Relaxed surfaces of GeSi3C4 (P63mc)

Miller indices refer to the conventional cell with roughly a = 6.2 Å, c = 5.1 Å. A slab's termination, or an adsorbate's site, needn't be the most stable one. Unless it was free, the lattice is the bulk crystal's, which may come from another functional.

A (10-10) slab (16 C, 4 Ge and 12 Si atoms), relaxed in r2SCAN+rVV10:
32
Lattice="5.1093 0 0 0 6.2133 0 0 0 22.8681" pbc="T T F"
Ge 2.657 0 7.115
C 4.469 0 7.099
C 4.388 3.107 7.052
Si 2.667 3.107 7.233
C 1.844 1.59 7.837
Si 5.064 1.58 7.788
C 1.844 4.624 7.837
Si 5.064 4.633 7.788
Si 2.58 1.561 9.649
C 4.464 1.601 9.624
C 4.464 4.612 9.624
Si 2.58 4.653 9.649
Ge 0.01 0 10.528
C 1.997 0 10.529
Si 0.006 3.107 10.516
C 1.903 3.107 10.472
Ge 2.565 3.107 12.34
C 4.551 3.107 12.339
Si 2.561 0 12.352
C 4.457 0 12.396
Si 0.025 1.546 13.219
C 1.91 1.506 13.244
Si 0.025 4.667 13.219
C 1.91 4.708 13.244
C 4.399 1.517 15.031
C 4.399 4.696 15.031
Si 2.51 1.526 15.08
Si 2.51 4.687 15.08
Si 0.112 0 15.635
C 1.833 0 15.816
Ge 0.103 3.107 15.753
C 1.914 3.107 15.769

A (11-20) slab (32 C, 8 Ge and 24 Si atoms), relaxed in r2SCAN+rVV10:
64
Lattice="5.1093 0 0 0 10.7617 0 0 0 26.2994" pbc="T T F"
C 1.808 4.508 6.972
C 4.362 6.254 6.972
Si 0.079 4.686 7.138
Si 2.634 6.076 7.138
Si 2.517 3.552 8.393
C 4.408 3.594 8.408
C 1.853 7.168 8.408
Si 5.071 7.209 8.393
C 1.924 1.843 8.621
C 4.478 8.919 8.621
Ge 0.104 1.862 8.654
Ge 2.659 8.9 8.654
Si 0.017 4.493 10.012
C 1.91 4.516 9.964
C 4.465 6.246 9.964
Si 2.572 6.269 10.012
Si 2.537 0.89 10.053
C 4.424 0.859 10.097
C 1.869 9.903 10.097
Si 5.092 9.871 10.053
C 1.904 1.735 11.628
Si 0.014 1.775 11.617
Ge 2.564 3.584 11.569
C 4.552 3.579 11.569
Ge 0.009 7.178 11.569
C 1.998 7.183 11.569
Si 2.569 8.987 11.617
C 4.459 9.027 11.628
C 4.458 0.87 13.125
Si 0.01 4.492 13.138
Si 2.565 6.27 13.138
C 1.904 9.892 13.125
Si 2.565 0.889 13.161
C 1.904 4.511 13.174
C 4.458 6.251 13.174
Si 0.01 9.872 13.161
Ge 0.009 1.797 14.73
C 1.998 1.802 14.73
Si 2.569 3.606 14.683
C 4.459 3.646 14.671
C 1.904 7.116 14.671
Si 0.014 7.156 14.683
Ge 2.564 8.965 14.73
C 4.552 8.96 14.73
C 1.869 4.522 16.203
Si 5.092 4.49 16.246
C 4.424 6.24 16.203
Si 2.537 6.271 16.246
Si 2.572 0.888 16.287
C 4.465 0.865 16.336
Si 0.017 9.874 16.287
C 1.91 9.897 16.336
Ge 2.659 3.519 17.645
Ge 0.104 7.242 17.645
C 4.478 3.538 17.679
C 1.924 7.224 17.679
C 1.853 1.787 17.891
Si 5.071 1.828 17.906
Si 2.517 8.933 17.906
C 4.408 8.975 17.891
Si 2.634 0.695 19.162
Si 0.079 10.067 19.162
C 4.362 0.873 19.328
C 1.808 9.888 19.328

A (21-30) slab (48 C, 12 Ge and 36 Si atoms), relaxed in r2SCAN+rVV10:
96
Lattice="5.1093 0 0 0 16.4387 0 0 0 27.4288" pbc="T T F"
C 4.359 12.285 6.962
Si 2.63 12.143 7.158
C 1.804 10.572 7.302
Si 0.075 10.778 7.429
Ge 2.657 15.208 8.075
C 4.47 15.221 8.064
C 1.849 13.462 8.193
Si 5.068 13.5 8.171
Si 2.515 9.908 8.88
C 4.406 9.95 8.885
C 4.393 1.74 9.064
Si 5.068 0.051 9.239
Si 2.671 1.68 9.231
C 1.849 0.043 9.285
C 1.922 8.275 9.437
Ge 0.102 8.299 9.466
Si 2.572 12.886 9.936
C 4.464 12.854 9.894
Ge 2.66 4.661 10.193
C 4.478 4.665 10.155
C 1.909 11.158 10.233
C 1.85 2.914 10.306
Si 5.068 2.94 10.267
Si 0.016 11.144 10.284
Si 2.536 7.621 11.028
Si 2.582 15.855 10.986
C 4.468 15.9 10.976
C 4.422 7.598 11.077
Ge 0.008 14.082 11.286
C 1.998 14.083 11.285
C 1.867 5.916 11.415
Si 5.089 5.874 11.377
Si 2.581 2.345 12.032
C 4.468 2.314 11.994
C 4.552 10.548 11.99
Ge 2.563 10.552 11.988
Si 0.007 0.591 12.325
C 1.905 0.606 12.28
Si 0.014 8.788 12.39
C 1.903 8.752 12.41
Si 2.567 13.488 13.004
C 4.459 13.476 13.043
Si 2.569 5.307 13.082
C 4.459 5.349 13.088
Ge 0.013 3.525 13.385
C 2 3.53 13.385
Si 0.01 11.745 13.352
C 1.903 11.771 13.383
C 4.458 8.191 14.046
Ge 2.567 16.436 14.043
C 4.555 16.431 14.044
Si 2.564 8.216 14.077
C 1.904 14.612 14.341
Si 0.015 14.654 14.347
Si 0.012 6.473 14.425
C 1.904 6.485 14.386
Si 2.568 11.173 15.039
C 4.458 11.209 15.019
Si 2.561 2.932 15.104
C 4.46 2.916 15.149
Si 0.026 1.178 15.397
C 1.913 1.209 15.435
Ge 0.009 9.409 15.441
C 1.997 9.413 15.439
C 4.422 14.046 16.014
Ge 2.563 5.879 16.143
C 4.552 5.878 16.144
Si 2.535 14.087 16.052
Si 0.027 4.106 16.443
Si 5.09 12.34 16.4
C 1.867 12.363 16.351
C 1.913 4.061 16.453
C 4.404 0.609 17.123
Si 2.571 8.818 17.144
Si 2.514 0.583 17.162
C 4.464 8.804 17.196
Ge 0.105 15.3 17.236
C 1.924 15.297 17.274
Si 0.018 7.075 17.493
C 1.909 7.108 17.534
Ge 2.656 11.662 17.963
C 4.476 11.686 17.992
C 4.404 3.48 18.144
Si 0.116 1.842 18.198
Si 2.514 3.472 18.19
C 1.838 1.782 18.364
C 1.851 10.011 18.543
Si 5.069 10.054 18.549
C 4.404 6.499 19.236
Si 2.513 6.461 19.258
C 1.915 4.74 19.365
Ge 0.102 4.754 19.354
Si 2.63 9.183 20
C 4.359 9.389 20.127
Si 0.075 7.819 20.271
C 1.804 7.676 20.467
